Relaxed structures from a DFT study of Si substituting for Ni at the coincidence interface of NiAl(110) with O-terminated α-quartz SiO2(0001)

They can include metastable forms and reference structures, such as a clean host or a free molecule. Learned potentials proposed many of the starting structures, and made any amorphous part.

A periodic cell (Al92Ni91O96Si41), relaxed in r2SCAN with the first 54 atoms held:
320
Lattice="8.5906 0 0 0 20.2483 0 -0.2055 -1.1179 22.9978" pbc="T T T"
Al 0.323 1.729 0.011
Al 5.979 9.548 0.025
Al 0.394 13.598 -0.001
Ni 4.376 11.595 0.145
Ni 4.623 15.631 0.084
Ni 7.573 15.771 0.084
Al 6.074 5.73 0.183
Ni 1.766 19.882 0.2
Ni 4.412 19.917 0.238
Ni 7.407 20.069 0.189
Ni 7.306 3.6 0.286
Ni 2.131 4.267 0.263
Ni 1.568 7.398 0.301
Ni 7.726 11.599 0.334
Ni 4.506 3.777 0.377
Ni 7.671 7.635 0.387
Ni 3.167 9.546 0.438
Ni 1.755 11.624 0.533
O 2.204 10.683 20.132
Si 1.721 12.199 20.113
Si 6.151 -0.818 20.418
Si 1.805 7.101 20.401
Si 5.924 9.851 20.381
Si 6.051 14.707 20.443
Si 1.688 17.089 20.406
Si 5.831 4.633 20.533
Si 1.35 2.234 20.606
O 5.475 0.411 21.19
O 1.165 8.38 21.202
O 6.087 8.532 21.294
O 2.344 15.921 21.348
O 1.01 3.581 21.419
O 5.422 11.062 21.354
O 6.557 13.489 21.383
O 5.229 15.69 21.448
O 6.41 18.176 21.432
O 2.326 6.003 21.451
Al 2.36 9.73 21.535
O 0.728 17.831 21.503
O 6.87 3.853 21.569
O 1.46 12.817 21.64
O 1.416 0.973 21.668
O 4.889 5.296 21.715
Al -0.101 4.444 22.546
Al 3.287 5 22.596
Al 5.874 12.322 22.563
Al 5.809 16.915 22.613
Al 5.644 0.659 22.918
Al 0.334 8.46 22.94
Al 3.006 16.685 22.894
Al 0.069 16.781 22.876
Al 2.833 0.674 22.972
Al 2.891 12.56 22.989
Ni 1.487 14.754 22.977
Ni 4.699 13.732 1.825
Ni 4.66 17.789 1.845
Ni 7.377 17.812 1.775
Ni 7.429 13.737 1.922
Al 3.174 15.743 1.941
Ni 1.74 17.766 1.906
Ni 7.427 1.646 2.013
Al 0.366 3.651 2.034
Al 0.331 15.734 1.969
Al 6.061 15.759 1.975
Al 0.27 19.817 2.049
Ni 1.723 1.555 2.064
Ni 4.57 1.605 2.076
Ni 7.56 5.647 2.063
Ni 4.5 5.668 2.069
Al 6.011 7.646 2.085
Al 3.201 7.732 2.054
Ni 7.481 9.66 2.063
Al 6.047 11.707 2.066
Ni 1.759 13.701 2.098
Al 3.128 19.809 2.126
Al 6.005 19.86 2.064
Al 6.005 3.655 2.202
Ni 1.77 5.699 2.182
Ni 4.723 9.703 2.195
Al 3.271 11.682 2.248
Al 3.117 3.588 2.251
Al 0.373 7.695 2.267
Ni 1.692 9.717 2.31
Al 0.285 11.713 2.317
Al 0.283 17.762 3.928
Al 6.036 13.737 4.044
Ni 1.758 15.742 3.96
Ni 7.462 15.743 4.001
Ni 4.622 15.758 3.973
Al 3.185 17.765 3.956
Al 6.04 17.78 3.969
Al 0.287 1.586 4.095
Al 3.145 1.575 4.138
Al 6.041 1.588 4.113
Ni 7.5 3.617 4.112
Al 0.323 5.638 4.142
Al 6.039 5.632 4.103
Ni 4.611 7.647 4.083
Ni 7.447 7.643 4.109
Al 0.301 13.742 4.11
Al 3.222 13.737 4.078
Ni 1.695 19.802 4.077
Ni 4.603 19.794 4.07
Ni 7.463 19.801 4.072
Ni 1.687 3.605 4.181
Ni 4.595 3.61 4.165
Al 3.166 5.636 4.166
Ni 1.803 7.673 4.168
Al 0.293 9.692 4.218
Al 3.214 9.688 4.199
Al 6.071 9.68 4.164
Ni 1.778 11.71 4.236
Ni 4.666 11.701 4.213
Ni 7.426 11.732 4.214
Ni 1.729 17.791 5.927
Al 0.363 15.74 6.049
Al 6.04 15.741 6.035
Al 3.143 15.752 6.04
Ni 7.503 17.74 5.975
Ni 4.573 17.787 6.017
Ni 4.611 1.602 6.134
Ni 4.619 5.609 6.142
Ni 7.491 5.647 6.129
Al 6.036 7.642 6.132
Ni 1.772 13.708 6.149
Ni 4.618 13.732 6.143
Al 0.296 19.796 6.109
Al 3.154 19.813 6.089
Al 6.042 19.799 6.085
Ni 1.69 1.575 6.185
Ni 7.497 1.576 6.18
Al 0.306 3.618 6.221
Al 3.134 3.601 6.171
Al 6.073 3.603 6.172
Ni 1.719 5.649 6.184
Al 0.319 7.669 6.159
Al 3.2 7.654 6.157
Ni 1.753 9.703 6.219
Ni 4.637 9.672 6.22
Ni 7.469 9.683 6.183
Al 0.304 11.709 6.24
Al 3.211 11.705 6.217
Al 6.056 11.725 6.24
Ni 7.472 13.731 6.163
Al 6.062 17.711 7.939
Ni 7.593 15.737 8.027
Ni 4.506 15.784 8.013
Al 0.33 17.769 7.997
Al 3.111 17.789 8.016
Al 3.172 1.562 8.117
Al 6.046 1.582 8.117
Al 3.166 5.625 8.14
Al 6.09 5.602 8.108
Ni 1.793 7.669 8.136
Ni 7.446 7.655 8.123
Ni 4.598 19.793 8.118
Ni 4.542 3.584 8.158
Al 0.291 5.669 8.23
Ni 4.613 7.634 8.156
Al 0.295 9.677 8.201
Al 3.197 9.662 8.195
Al 6.075 9.681 8.172
Al 0.376 13.713 8.156
Al 3.223 13.719 8.195
Al 5.968 13.8 8.226
Ni 1.723 19.815 8.166
Ni 7.469 19.806 8.17
Al 0.303 1.578 8.255
Ni 1.746 3.605 8.311
Ni 7.56 3.588 8.292
Ni 1.807 11.71 8.263
Ni 4.633 11.687 8.263
Ni 7.409 11.749 8.343
Ni 1.779 15.708 8.298
Ni 6.065 15.771 9.836
Ni 4.669 17.818 9.825
Ni 7.503 13.781 9.938
Ni 7.394 17.869 9.884
Ni 1.788 5.639 10.031
Ni 4.668 5.665 9.963
Ni 4.685 9.629 10.024
Ni 1.665 17.771 9.97
Si 5.974 19.741 10.011
Ni 4.609 1.451 10.065
Ni 1.873 1.583 10.063
Al 5.976 3.567 10.086
Ni 7.4 5.568 10.14
Ni 0.324 7.614 10.059
Ni 7.455 9.583 10.094
Ni 1.721 9.691 10.054
Ni 1.805 13.633 10.111
Ni 7.34 1.543 10.164
Al 6.088 7.64 10.218
Al 0.289 -0.387 10.291
Al 3.262 11.6 10.349
Al 0.311 11.731 10.328
Al 0.225 15.832 10.337
Al 3.337 15.801 10.319
Al 3.148 7.658 10.419
Al 3.164 19.717 10.386
Al 3.264 3.631 10.504
Al 0.404 3.572 10.596
Al 6.049 11.721 10.567
O 4.575 12.329 11.628
O 3.179 14.533 11.635
O 7.631 11.3 11.705
Al 5.915 17.049 11.738
O 0.264 15.316 12.053
Al 5.407 0.97 12.219
Al 0.932 8.04 12.201
Al 1.343 18.331 12.183
O 0.303 -0.454 12.305
O 3.619 4.137 12.274
O 0.63 4.167 12.306
Al 5.258 5.405 12.279
O 7.063 5.579 12.297
O 2.759 7.958 12.296
O 2.901 19.177 12.527
O 7.069 1.379 12.588
Si 3.96 13.506 12.64
O 4.538 17.093 12.798
O 7.183 17.25 12.908
O 4.994 6.871 13.141
O 0.455 9.424 13.107
Si 8.343 5.176 13.175
Si 8.144 10.73 13.187
Si 8.241 16.122 13.272
Si 8.254 0.631 13.357
O 4.431 1.777 13.373
Si 4.001 18.427 13.446
Si 3.82 7.831 13.544
O 5.158 14.269 13.461
Si 3.95 3.255 13.594
O 0.621 6.594 13.692
O 2.967 12.725 13.698
O 0.966 17.242 13.707
O 5.226 19.534 13.669
O 0.406 11.963 13.823
O 0.737 1.692 13.929
O 5.239 4.257 13.995
O 4.405 9.268 14.012
O 6.8 10.408 14.005
O 7.599 15.116 14.379
O 7.629 -0.182 14.631
O 7.778 4.578 14.591
O 2.805 3.187 14.723
Si 1.766 12.191 14.681
O 2.987 7.154 14.759
Si 6.101 14.557 14.77
O 3.266 18.01 14.835
Si 5.708 9.646 14.897
Si 6.136 -0.599 15.068
Si 1.661 2.122 15.182
Si 6.312 4.409 15.244
Si 1.452 6.931 15.155
Si 1.802 17.419 15.159
O 2.039 10.786 15.465
O 6.226 13.151 15.539
O 6.303 8.297 15.581
O 1.737 15.941 15.714
O 2.197 0.73 15.809
O 0.956 8.314 15.831
O 1.519 13.324 15.808
O 5.456 15.661 15.774
O 6.096 18.226 15.785
O 5.455 0.529 15.987
O 5.288 10.688 16.047
O 6.209 3.062 16.096
O 1.378 5.651 16.119
O 5.873 5.698 16.088
O 1.117 18.513 16.106
O 0.901 2.97 16.336
Si 1.545 9.674 16.55
Si 6.068 7.179 16.72
Si 5.718 12.109 16.668
Si 1.577 14.662 16.69
Si 5.752 16.946 16.719
Si 1.71 -0.407 16.854
Si 5.667 1.803 16.952
Si 1.208 4.365 17.099
O 2.825 9.272 17.444
O 4.386 12.64 17.397
O 0.353 10.261 17.478
O 0.201 14.787 17.53
O 4.251 2.199 17.626
O 4.759 7.513 17.592
O 2.881 14.733 17.633
O 7.063 16.742 17.649
O 4.411 17.217 17.591
O 2.995 -0.803 17.731
O 0.48 0.151 17.71
O 7.394 7.104 17.652
O 6.922 11.942 17.71
O 2.56 4.206 18.012
O -0.14 4.65 17.957
O 6.754 1.43 18.061
Si 3.86 8.554 18.445
Si 3.842 13.729 18.448
Si 8.053 11.134 18.516
Si 8.141 15.902 18.515
Si 3.874 18.392 18.584
Si 3.597 3.171 18.739
Si 7.944 6.003 18.697
Si 8.037 0.771 18.768
O 0.801 16.753 19.088
O 4.815 9.609 19.202
O 0.375 12.279 19.229
O 5.109 14.414 19.158
O 5.209 19.064 19.154
O 0.652 6.561 19.437
O 4.842 3.888 19.502
O 0.166 1.972 19.558
O 3.047 7.69 19.553
O 7.334 10.207 19.629
O 2.927 13.102 19.592
O 6.731 5.664 19.703
O 7.589 -0.396 19.779
O 2.764 2.317 19.826
O 7.408 15.322 19.819
O 2.957 17.906 19.815

A periodic cell (Al92Ni91O96Si41), relaxed in r2SCAN with the first 54 atoms held:
320
Lattice="8.5906 0 0 0 20.2483 0 -0.2055 -1.1179 22.9978" pbc="T T T"
Al 0.323 1.729 0.011
Al 5.979 9.548 0.025
Al 0.394 13.598 -0.001
Ni 4.376 11.595 0.145
Ni 4.623 15.631 0.084
Ni 7.573 15.771 0.084
Al 6.074 5.73 0.183
Ni 1.766 19.882 0.2
Ni 4.412 19.917 0.238
Ni 7.407 20.069 0.189
Ni 7.306 3.6 0.286
Ni 2.131 4.267 0.263
Ni 1.568 7.398 0.301
Ni 7.726 11.599 0.334
Ni 4.506 3.777 0.377
Ni 7.671 7.635 0.387
Ni 3.167 9.546 0.438
Ni 1.755 11.624 0.533
O 2.204 10.683 20.132
Si 1.721 12.199 20.113
Si 6.151 -0.818 20.418
Si 1.805 7.101 20.401
Si 5.924 9.851 20.381
Si 6.051 14.707 20.443
Si 1.688 17.089 20.406
Si 5.831 4.633 20.533
Si 1.35 2.234 20.606
O 5.475 0.411 21.19
O 1.165 8.38 21.202
O 6.087 8.532 21.294
O 2.344 15.921 21.348
O 1.01 3.581 21.419
O 5.422 11.062 21.354
O 6.557 13.489 21.383
O 5.229 15.69 21.448
O 6.41 18.176 21.432
O 2.326 6.003 21.451
Al 2.36 9.73 21.535
O 0.728 17.831 21.503
O 6.87 3.853 21.569
O 1.46 12.817 21.64
O 1.416 0.973 21.668
O 4.889 5.296 21.715
Al -0.101 4.444 22.546
Al 3.287 5 22.596
Al 5.874 12.322 22.563
Al 5.809 16.915 22.613
Al 5.644 0.659 22.918
Al 0.334 8.46 22.94
Al 3.006 16.685 22.894
Al 0.069 16.781 22.876
Al 2.833 0.674 22.972
Al 2.891 12.56 22.989
Ni 1.487 14.754 22.977
Ni 4.698 13.733 1.809
Ni 4.656 17.794 1.838
Ni 7.375 17.808 1.777
Ni 7.421 13.738 1.909
Al 3.171 15.748 1.936
Ni 1.736 17.772 1.905
Ni 7.422 1.647 2.012
Al 0.36 3.655 2.038
Al 0.329 15.737 1.964
Al 6.05 15.763 1.969
Al 0.268 19.823 2.048
Ni 1.718 1.56 2.066
Ni 4.566 1.609 2.078
Ni 4.494 5.671 2.067
Ni 7.552 5.654 2.069
Al 6.005 7.647 2.083
Al 3.196 7.732 2.055
Ni 7.476 9.663 2.055
Al 6.04 11.708 2.06
Ni 1.754 13.706 2.085
Al 3.122 19.818 2.124
Al 6.001 19.864 2.063
Al 6.001 3.66 2.205
Ni 1.765 5.701 2.185
Ni 4.719 9.704 2.187
Al 3.271 11.684 2.244
Al 3.114 3.592 2.253
Al 0.369 7.697 2.266
Ni 1.689 9.719 2.309
Al 0.279 11.714 2.313
Al 0.272 17.774 3.921
Al 3.177 17.778 3.945
Al 3.221 13.75 4.047
Al 6.009 13.754 4.016
Ni 1.752 15.745 3.954
Ni 4.607 15.785 3.97
Ni 7.447 15.764 3.976
Al 6.031 17.798 3.962
Al 0.28 1.595 4.099
Al 3.138 1.584 4.143
Al 6.033 1.598 4.115
Ni 7.491 3.618 4.118
Al 0.313 5.642 4.146
Al 6.029 5.634 4.111
Ni 7.437 7.644 4.106
Ni 4.604 7.652 4.08
Al 0.289 13.752 4.082
Ni 1.686 19.813 4.081
Ni 4.594 19.811 4.068
Ni 7.458 19.817 4.069
Ni 1.681 3.614 4.184
Ni 4.589 3.613 4.172
Al 3.161 5.643 4.169
Ni 1.795 7.68 4.167
Al 0.279 9.699 4.206
Al 3.209 9.691 4.197
Al 6.061 9.685 4.154
Ni 1.778 11.711 4.22
Ni 4.655 11.708 4.218
Ni 7.402 11.748 4.204
Ni 1.72 17.803 5.902
Al 0.35 15.761 6.014
Al 3.133 15.766 6.047
Al 6.01 15.774 6.018
Ni 4.557 17.807 6.002
Ni 7.49 17.774 5.97
Ni 4.604 1.614 6.148
Ni 7.486 5.648 6.147
Al 6.025 7.646 6.132
Ni 1.792 13.714 6.079
Ni 4.574 13.751 6.126
Ni 7.415 13.766 6.079
Al 0.292 19.814 6.121
Al 3.134 19.828 6.091
Al 6.03 19.814 6.08
Ni 1.679 1.589 6.194
Ni 7.478 1.582 6.19
Al 0.298 3.627 6.22
Al 3.121 3.613 6.175
Al 6.065 3.605 6.183
Ni 4.606 5.609 6.16
Ni 1.71 5.667 6.184
Al 0.305 7.675 6.158
Al 3.191 7.667 6.154
Ni 1.723 9.714 6.21
Ni 4.64 9.687 6.212
Ni 7.454 9.673 6.158
Al 0.274 11.714 6.208
Al 3.194 11.712 6.215
Al 6.051 11.738 6.249
Al 6.028 17.749 7.942
Al 0.324 13.751 7.965
Ni 7.565 15.77 7.963
Al 0.348 17.775 7.971
Al 3.094 17.791 7.986
Al 3.155 1.575 8.118
Al 3.152 5.639 8.148
Al 6.08 5.625 8.114
Ni 1.782 7.689 8.131
Ni 7.434 7.681 8.13
Ni 4.489 15.779 8.054
Ni 4.56 19.776 8.062
Ni 7.456 19.791 8.137
Al 6.036 1.531 8.161
Ni 4.539 3.599 8.153
Al 0.278 5.689 8.235
Ni 4.598 7.659 8.151
Al 0.271 9.706 8.197
Al 3.181 9.693 8.166
Al 6.066 9.721 8.166
Ni 1.748 11.728 8.234
Al 3.166 13.727 8.232
Al 5.922 13.84 8.154
Ni 1.724 19.835 8.225
Al 0.281 1.575 8.252
Ni 1.72 3.62 8.311
Ni 7.546 3.607 8.277
Ni 4.612 11.713 8.255
Ni 1.752 15.72 8.315
Ni 7.362 11.866 8.463
Ni 4.621 17.681 9.778
Ni 7.427 17.819 9.788
Ni 6.165 15.687 9.899
Ni 4.566 1.571 10.014
Ni 1.77 5.638 10.034
Ni 4.662 5.685 9.967
Ni 4.644 9.635 10.011
Ni 1.752 9.667 10.039
Ni 1.413 13.686 9.988
Ni 1.696 17.844 9.966
Ni 1.84 1.571 10.066
Ni 7.365 1.63 10.149
Al 5.969 3.594 10.083
Ni 0.325 7.625 10.063
Ni 7.424 9.568 10.075
Si 7.498 13.821 10.095
Ni 7.386 5.591 10.151
Al 6.056 7.652 10.217
Ni 5.919 19.722 10.182
Al 0.114 -0.411 10.346
Al 3.219 11.65 10.324
Al 3.145 7.646 10.424
Al 0.339 11.593 10.374
Al 3.279 15.752 10.365
Al 0.27 15.953 10.409
Al 3.336 19.71 10.431
Al 3.244 3.657 10.501
Al 0.388 3.574 10.607
Al 5.995 11.61 10.661
O 4.533 12.347 11.625
O 7.629 11.26 11.737
O 3.258 14.62 11.746
Al 6.041 17.436 11.687
Al 5.544 0.862 12.127
O 0.351 15.48 12.125
Al 0.956 8.05 12.207
Al 1.401 18.399 12.202
O 0.336 -0.405 12.311
O 3.635 4.147 12.266
O 0.649 4.191 12.303
Al 5.278 5.402 12.288
O 7.086 5.61 12.298
O 2.781 7.959 12.295
O 2.956 19.232 12.543
O 7.115 1.448 12.662
Si 3.991 13.536 12.685
O 4.631 17.18 12.71
O 7.24 17.4 12.951
O 0.479 9.418 13.136
O 4.454 1.729 13.162
Si 8.364 5.198 13.177
O 4.996 6.851 13.171
Si 8.172 10.726 13.219
Si 8.265 16.252 13.323
Si 8.3 0.671 13.388
Si 4.063 18.455 13.443
Si 4.019 3.189 13.523
Si 3.84 7.845 13.546
O 5.222 14.231 13.507
O 0.646 6.611 13.692
O 3 12.74 13.738
O 5.285 19.547 13.712
O 0.441 11.969 13.82
O 1.007 17.353 13.753
O 0.819 1.708 13.929
O 5.309 4.193 13.942
O 4.44 9.287 13.984
O 6.837 10.424 14.05
O 7.619 15.219 14.402
O 7.808 4.602 14.597
O 7.693 -0.155 14.668
O 2.943 3.108 14.72
Si 1.789 12.202 14.7
O 2.996 7.215 14.777
Si 6.146 14.601 14.798
O 3.34 17.997 14.826
Si 5.711 9.677 14.91
Si 6.193 -0.57 15.094
Si 1.744 2.115 15.184
Si 6.332 4.413 15.224
Si 1.465 6.957 15.161
Si 1.873 17.433 15.179
O 2.046 10.79 15.48
O 6.285 8.333 15.615
O 6.316 13.215 15.604
O 1.778 15.934 15.681
O 2.23 0.714 15.827
O 0.944 8.324 15.849
O 1.521 13.324 15.834
O 5.459 15.703 15.779
O 6.15 18.271 15.842
O 5.487 0.574 15.977
O 5.854 5.718 16.027
O 5.27 10.75 16.02
O 6.237 3.099 16.125
O 1.414 5.669 16.116
O 1.205 18.488 16.18
O 0.982 2.992 16.312
Si 1.546 9.68 16.563
Si 6.055 7.175 16.713
Si 5.731 12.15 16.673
Si 1.578 14.682 16.685
Si 5.75 16.981 16.735
Si 1.729 -0.392 16.893
Si 5.678 1.834 16.96
Si 1.241 4.383 17.093
O 2.828 9.267 17.45
O 4.386 12.693 17.371
O 0.355 10.27 17.489
O 0.19 14.827 17.502
O 4.252 2.219 17.618
O 7.386 7.078 17.635
O 4.753 7.491 17.602
O 4.382 17.256 17.569
O 0.465 0.166 17.698
O 6.895 11.923 17.747
O 2.859 14.761 17.662
O 7.03 16.756 17.699
O 3.001 -0.733 17.81
O -0.117 4.649 17.941
O 2.577 4.235 18.029
O 6.744 1.446 18.086
Si 3.863 8.547 18.448
Si 3.834 13.75 18.448
Si 8.05 11.134 18.531
Si 8.133 15.912 18.521
Si 3.871 18.41 18.599
Si 3.6 3.178 18.742
Si 7.951 5.993 18.687
Si 8.032 0.777 18.772
O 0.798 16.759 19.093
O 4.825 9.605 19.195
O 0.372 12.286 19.235
O 5.103 14.428 19.162
O 5.223 19.052 19.156
O 0.653 6.566 19.431
O 4.846 3.882 19.509
O 0.167 1.975 19.56
O 3.052 7.694 19.564
O 7.346 10.201 19.649
O 2.934 13.092 19.588
O 6.742 5.65 19.697
O 7.591 -0.393 19.784
O 2.762 2.319 19.822
O 7.419 15.305 19.825
O 2.963 17.9 19.827

A periodic cell (Al92Ni91O96Si41), relaxed in r2SCAN with the first 54 atoms held:
320
Lattice="8.5906 0 0 0 20.2483 0 -0.2055 -1.1179 22.9978" pbc="T T T"
Al 0.323 1.729 0.011
Al 5.979 9.548 0.025
Al 0.394 13.598 -0.001
Ni 4.376 11.595 0.145
Ni 4.623 15.631 0.084
Ni 7.573 15.771 0.084
Al 6.074 5.73 0.183
Ni 1.766 19.882 0.2
Ni 4.412 19.917 0.238
Ni 7.407 20.069 0.189
Ni 7.306 3.6 0.286
Ni 2.131 4.267 0.263
Ni 1.568 7.398 0.301
Ni 7.726 11.599 0.334
Ni 4.506 3.777 0.377
Ni 7.671 7.635 0.387
Ni 3.167 9.546 0.438
Ni 1.755 11.624 0.533
O 2.204 10.683 20.132
Si 1.721 12.199 20.113
Si 6.151 -0.818 20.418
Si 1.805 7.101 20.401
Si 5.924 9.851 20.381
Si 6.051 14.707 20.443
Si 1.688 17.089 20.406
Si 5.831 4.633 20.533
Si 1.35 2.234 20.606
O 5.475 0.411 21.19
O 1.165 8.38 21.202
O 6.087 8.532 21.294
O 2.344 15.921 21.348
O 1.01 3.581 21.419
O 5.422 11.062 21.354
O 6.557 13.489 21.383
O 5.229 15.69 21.448
O 6.41 18.176 21.432
O 2.326 6.003 21.451
Al 2.36 9.73 21.535
O 0.728 17.831 21.503
O 6.87 3.853 21.569
O 1.46 12.817 21.64
O 1.416 0.973 21.668
O 4.889 5.296 21.715
Al -0.101 4.444 22.546
Al 3.287 5 22.596
Al 5.874 12.322 22.563
Al 5.809 16.915 22.613
Al 5.644 0.659 22.918
Al 0.334 8.46 22.94
Al 3.006 16.685 22.894
Al 0.069 16.781 22.876
Al 2.833 0.674 22.972
Al 2.891 12.56 22.989
Ni 1.487 14.754 22.977
Ni 4.699 13.742 1.827
Ni 4.664 17.796 1.833
Ni 7.371 17.817 1.767
Ni 7.423 13.742 1.918
Al 3.175 15.754 1.946
Ni 1.732 17.778 1.905
Ni 1.723 1.565 2.041
Ni 4.568 1.619 2.042
Ni 7.412 1.661 1.984
Al 0.361 3.669 2.014
Al 0.321 15.746 1.975
Al 6.058 15.767 1.984
Al 0.265 19.828 2.029
Al 6.001 19.868 2.046
Ni 4.498 5.684 2.067
Ni 7.553 5.665 2.064
Al 3.196 7.746 2.054
Al 6.005 7.663 2.079
Ni 7.481 9.674 2.052
Al 6.046 11.72 2.069
Ni 1.753 13.727 2.106
Al 3.123 19.817 2.107
Al 3.119 3.609 2.236
Al 6 3.678 2.193
Ni 1.762 5.705 2.186
Ni 4.718 9.723 2.192
Al 0.373 7.715 2.264
Ni 1.692 9.737 2.311
Al 0.284 11.735 2.321
Al 3.266 11.708 2.252
Al 0.247 17.789 3.911
Al 3.196 17.787 3.928
Al 0.262 1.614 4.022
Ni 1.744 15.789 3.975
Ni 4.626 15.788 3.997
Ni 7.445 15.774 4.027
Al 6.039 17.803 3.965
Ni 1.68 19.825 4.038
Ni 4.599 19.814 4.032
Ni 7.452 19.831 4.036
Al 3.159 1.6 4.074
Al 6.026 1.618 4.079
Ni 1.682 3.634 4.142
Ni 7.489 3.641 4.088
Al 0.313 5.669 4.136
Al 6.033 5.66 4.101
Ni 4.608 7.678 4.075
Ni 7.439 7.668 4.102
Al 0.291 13.774 4.121
Al 3.216 13.767 4.087
Al 6.03 13.769 4.057
Ni 4.591 3.643 4.152
Al 3.162 5.674 4.157
Ni 1.799 7.71 4.163
Al 0.285 9.724 4.214
Al 3.211 9.721 4.201
Al 6.068 9.711 4.159
Ni 1.77 11.741 4.245
Ni 4.663 11.732 4.214
Ni 7.421 11.767 4.223
Ni 1.715 17.808 5.849
Ni 1.685 1.654 6.004
Al 3.14 15.78 6.037
Ni 4.577 17.826 6.001
Ni 7.474 17.804 6.017
Al 6.025 19.842 6.027
Al 3.119 19.854 6.037
Ni 7.495 1.62 6.107
Ni 4.576 1.651 6.087
Al 3.117 3.66 6.136
Ni 4.604 5.651 6.14
Ni 7.489 5.669 6.137
Al 0.311 7.713 6.147
Al 6.032 7.681 6.122
Al 0.346 15.781 6.059
Al 6.026 15.803 6.086
Al 0.309 19.845 6.064
Al 6.055 3.634 6.152
Al 0.309 3.665 6.165
Ni 1.713 5.705 6.167
Al 3.194 7.701 6.151
Ni 4.637 9.715 6.221
Ni 7.461 9.728 6.175
Ni 1.743 9.752 6.221
Al 3.207 11.749 6.223
Al 6.048 11.775 6.248
Ni 1.763 13.748 6.161
Ni 4.612 13.776 6.16
Ni 7.454 13.79 6.19
Al 0.291 11.761 6.251
Al 3.05 17.848 7.891
Al 0.393 17.89 7.941
Ni 4.572 -0.387 8.009
Al 3.072 1.591 7.986
Ni 7.415 19.841 8.029
Al 0.37 1.524 8.097
Al 6.024 1.585 8.075
Ni 4.492 3.606 8.142
Al 6.098 5.636 8.088
Al 3.132 5.662 8.125
Ni 1.778 7.718 8.127
Ni 4.609 7.674 8.141
Ni 7.452 7.713 8.101
Ni 7.609 15.83 8.051
Ni 4.448 15.854 8.065
Al 5.988 17.819 8.056
Ni 7.568 3.618 8.173
Al 0.285 5.705 8.212
Al 0.285 9.736 8.204
Al 3.193 9.71 8.195
Al 6.072 9.733 8.173
Al 0.357 13.776 8.175
Al 3.21 13.767 8.205
Ni 1.713 3.619 8.279
Ni 4.631 11.744 8.271
Ni 1.797 11.762 8.271
Al 5.953 13.903 8.258
Ni 1.775 15.759 8.295
Ni 7.383 11.832 8.36
Si 2.91 -0.447 9.619
Ni 6.04 15.995 9.833
Ni 7.583 17.888 9.782
Ni 4.356 17.955 9.817
Ni 4.455 1.477 9.924
Ni 7.504 1.719 9.939
Ni 4.663 5.705 9.906
Al 5.995 3.57 9.996
Ni 1.752 5.635 10.031
Ni 4.678 9.66 10.026
Ni 7.477 13.877 9.967
Ni 1.693 17.866 9.983
Ni 6.036 -0.459 10.109
Ni 1.824 1.598 10.094
Ni 7.422 5.552 10.137
Ni 0.308 7.621 10.053
Ni 7.45 9.62 10.097
Ni 1.721 9.714 10.053
Ni 1.799 13.689 10.119
Al 6.106 7.661 10.177
Al 0.303 11.789 10.315
Al 0.254 15.913 10.316
Al 0.043 -0.3 10.395
Al 3.143 7.667 10.393
Al 3.251 11.635 10.353
Al 3.286 15.862 10.368
Al 3.256 3.703 10.481
Al 6.035 11.762 10.558
Al 0.439 3.558 10.728
O 4.572 12.384 11.629
Al 6.038 17.718 11.612
O 7.642 11.288 11.678
O 3.151 14.581 11.664
Al 5.889 1.183 11.793
Al 3.075 0.797 11.893
O 0.112 15.366 12.004
Al 5.269 5.473 12.129
Al 0.949 7.985 12.201
Al 1.346 18.42 12.196
O 3.847 4.133 12.301
O 2.783 7.906 12.276
O 0.216 -0.43 12.371
O 0.668 4.163 12.427
O 7.046 5.489 12.356
O 4.47 17.437 12.424
Si 3.942 13.543 12.653
O 4.338 1.622 12.937
O 2.791 19.455 12.86
O 7.038 1.504 13.032
O 7.083 17.342 12.96
O 0.497 9.409 13.06
O 4.949 6.731 13.244
Si 8.177 10.708 13.152
Si 8.136 16.192 13.234
Si 8.333 5.16 13.254
Si 8.246 0.605 13.527
Si 3.831 7.797 13.54
O 5.111 14.335 13.479
Si 3.993 18.492 13.501
Si 4.104 3.126 13.554
O 0.606 6.608 13.713
O 2.969 12.734 13.708
O 0.922 17.25 13.673
O 0.43 11.945 13.788
O 4.47 9.236 13.926
O 5.216 19.45 13.909
O 0.87 1.572 13.984
O 6.85 10.382 13.991
O 5.406 3.846 14.164
O 7.562 15.163 14.355
O 2.969 2.976 14.673
O 7.829 4.606 14.705
Si 1.773 12.158 14.673
O 7.7 -0.285 14.781
O 2.956 7.255 14.785
Si 6.07 14.626 14.771
O 3.294 17.741 14.753
Si 5.726 9.646 14.862
Si 1.783 17.322 15.116
Si 6.16 -0.561 15.208
Si 1.765 2.051 15.234
Si 1.437 6.957 15.174
Si 6.374 4.356 15.362
O 2.047 10.742 15.436
O 6.291 8.314 15.598
O 6.187 13.231 15.567
O 5.452 15.771 15.743
O 1.636 15.855 15.677
O 1.499 13.247 15.835
O 2.268 0.676 15.9
O 5.526 0.738 15.916
O 0.904 8.313 15.87
O 5.802 5.711 16.012
O 5.274 10.729 15.962
O 1.436 5.66 16.12
O 6.073 18.374 16.108
O 1.193 18.454 16.082
O 1.024 2.981 16.322
O 6.409 3.19 16.457
Si 1.549 9.664 16.555
Si 5.716 12.119 16.645
Si 6.049 7.158 16.698
Si 1.567 14.6 16.69
Si 5.758 16.956 16.807
Si 1.739 -0.488 16.888
Si 5.732 1.855 17.053
Si 1.265 4.38 17.103
O 2.838 9.254 17.431
O 4.395 12.595 17.43
O 0.385 10.273 17.496
O 7.39 7.04 17.605
O 4.767 7.494 17.608
O 0.23 14.712 17.59
O 2.909 14.705 17.578
O 0.5 0.055 17.743
O 4.27 2.2 17.654
O 6.94 11.919 17.659
O 7.095 16.665 17.664
O 4.422 17.11 17.717
O 3.032 19.366 17.742
O 2.603 4.233 18.03
O -0.081 4.637 17.964
O 6.733 1.281 18.152
Si 3.866 8.544 18.446
Si 3.849 13.718 18.441
Si 8.055 11.137 18.511
Si 8.172 15.853 18.54
Si 3.895 18.343 18.634
Si 7.957 5.983 18.685
Si 8.071 0.697 18.808
Si 3.609 3.173 18.757
O 0.831 16.733 19.079
O 4.814 9.605 19.202
O 0.363 12.279 19.245
O 5.118 14.406 19.153
O 5.232 19.052 19.152
O 0.645 6.58 19.432
O 0.191 1.942 19.538
O 4.854 3.876 19.516
O 3.049 7.688 19.557
O 7.326 10.211 19.619
O 2.911 13.121 19.584
O 6.744 5.644 19.691
O 7.632 -0.442 19.85
O 2.768 2.322 19.836
O 7.428 15.316 19.854
O 2.963 17.93 19.876
